Relaxed surfaces of Sb2TeGeGa4 (I-4)

Miller indices refer to the conventional cell with roughly a = 6.0 Å, c = 12.0 Å. A slab's termination, or an adsorbate's site, needn't be the most stable one. Unless it was free, the lattice is the bulk crystal's, which may come from another functional.

A (110) slab (24 Ga, 6 Ge, 12 Sb and 6 Te atoms), relaxed in r2SCAN+rVV10:
48
Lattice="8.4432 0 0 0 11.9345 0 0 0 26.9448" pbc="T T F"
Te 0.314 5.923 6.898
Sb 4.888 6.55 7.293
Ga 2.373 7.204 7.72
Ga 8.129 1.111 8.357
Ga 4.452 4.299 8.842
Ga 8.335 10.501 8.861
Sb 2.037 2.784 8.975
Sb 6.102 8.672 9.001
Ge 6.616 3.01 9.124
Ga 0.094 4.557 9.127
Ge 1.906 9.099 9.134
Ga 4.011 10.114 9.595
Ga 6.385 1.729 11.217
Ga 2.017 7.669 11.196
Sb 4.289 0.104 11.322
Te 4.154 5.884 11.254
Sb 8.438 5.992 11.33
Ga 2.177 1.707 11.396
Ga 6.303 7.544 11.432
Te 0.013 11.908 11.373
Ga 0.132 4.341 13.391
Ga 4.414 10.422 13.419
Ge 2.124 2.959 13.495
Sb 6.274 3.063 13.49
Ga 4.029 4.455 13.526
Ge 6.319 8.926 13.45
Sb 2.169 9.031 13.455
Ga 8.311 10.309 13.554
Ga 2.141 1.577 15.513
Ga 6.266 7.674 15.549
Sb 0.006 0.025 15.615
Te 8.43 5.941 15.572
Sb 4.154 6.072 15.623
Ga 6.427 1.702 15.749
Ga 2.059 7.696 15.728
Te 4.289 11.851 15.691
Ga 4.432 4.147 17.35
Ge 6.537 3.131 17.811
Ge 1.827 8.977 17.82
Ga 8.349 10.524 17.818
Sb 2.342 2.705 17.944
Sb 6.406 8.751 17.97
Ga 0.109 4.533 18.083
Ga 3.991 10.266 18.103
Ga 0.314 7.079 18.588
Ga 6.07 1.237 19.225
Sb 3.555 0.583 19.652
Te 8.129 11.891 20.047
